Relaxed surfaces of SnCu3 (Pmma)

Miller indices refer to the conventional cell with roughly a = 4.2 Å, b = 5.7 Å, c = 4.8 Å. A slab's termination, or an adsorbate's site, needn't be the most stable one. Unless it was free, the lattice is the bulk crystal's, which may come from another functional.

A (001) slab (18 Cu and 6 Sn atoms), relaxed in PBEsol:
24
Lattice="4.2508 0 0 0 5.7897 0 0 0 26.5719" pbc="T T F"
Sn 1.063 0 7.262
Cu 3.188 1.63 7.487
Cu 3.188 4.16 7.487
Cu 1.063 2.895 7.955
Cu 3.188 2.895 9.584
Sn 3.188 0 9.65
Cu 1.063 1.659 10.178
Cu 1.063 4.13 10.178
Cu 3.188 1.677 11.804
Cu 3.188 4.113 11.804
Sn 1.063 0 12.259
Cu 1.063 2.895 12.504
Cu 3.188 2.895 14.068
Sn 3.188 0 14.313
Cu 1.063 1.677 14.768
Cu 1.063 4.113 14.768
Cu 3.188 1.659 16.393
Cu 3.188 4.13 16.393
Sn 1.063 0 16.921
Cu 1.063 2.895 16.988
Cu 3.188 2.895 18.617
Cu 1.063 1.63 19.085
Cu 1.063 4.16 19.085
Sn 3.188 0 19.31

A (001) slab (18 Cu and 6 Sn atoms), relaxed in PBEsol:
24
Lattice="4.2508 0 0 0 5.7897 0 0 0 26.6479" pbc="T T F"
Sn 3.188 0 7.221
Cu 3.188 2.895 7.468
Cu 1.063 1.664 7.89
Cu 1.063 4.125 7.89
Cu 3.188 1.638 9.582
Cu 3.188 4.152 9.582
Sn 1.063 0 9.912
Cu 1.063 2.895 10.24
Cu 3.188 2.895 11.795
Sn 3.188 0 12.059
Cu 1.063 1.691 12.508
Cu 1.063 4.099 12.508
Cu 3.188 1.691 14.14
Cu 3.188 4.099 14.14
Sn 1.063 0 14.589
Cu 1.063 2.895 14.853
Cu 3.188 2.895 16.408
Sn 3.188 0 16.736
Cu 1.063 1.638 17.066
Cu 1.063 4.152 17.066
Cu 3.188 1.664 18.758
Cu 3.188 4.125 18.758
Cu 1.063 2.895 19.18
Sn 1.063 0 19.427

A (111) slab (24 Cu and 8 Sn atoms), relaxed in PBEsol with the first 12 atoms held:
32
Lattice="6.2842 0 0 2.8754 6.582 0 0 0 24.8215" pbc="T T F"
Cu 1.57 2.863 10.677
Sn 6.056 0.786 10.957
Sn 3.104 0.703 11.111
Cu 4.181 5.209 11.391
Cu 7.854 4.977 11.82
Cu 5.857 3.419 12.174
Cu 3.302 3.163 12.648
Cu 1.306 1.605 13.002
Cu 4.979 1.373 13.431
Sn 6.056 5.879 13.711
Sn 3.104 5.796 13.864
Cu 7.59 3.719 14.145
Cu 2.636 5.866 7.51
Cu 7.13 4.139 7.894
Sn 5.818 1.88 7.958
Sn 2.732 2.361 8.039
Cu 4.627 4.36 8.193
Cu 6.713 6.511 8.348
Cu 1.499 0.056 9.053
Cu 2.546 4.795 9.581
Cu 6.189 4.749 10.04
Cu 4.295 2.972 10.273
Cu 4.864 3.61 14.548
Cu 2.971 1.833 14.781
Cu 6.614 1.787 15.24
Cu 7.661 6.526 15.768
Cu 2.447 0.071 16.474
Cu 4.532 2.222 16.628
Sn 6.428 4.221 16.783
Cu 2.029 2.443 16.928
Sn 3.342 4.702 16.864
Cu 6.524 0.716 17.312
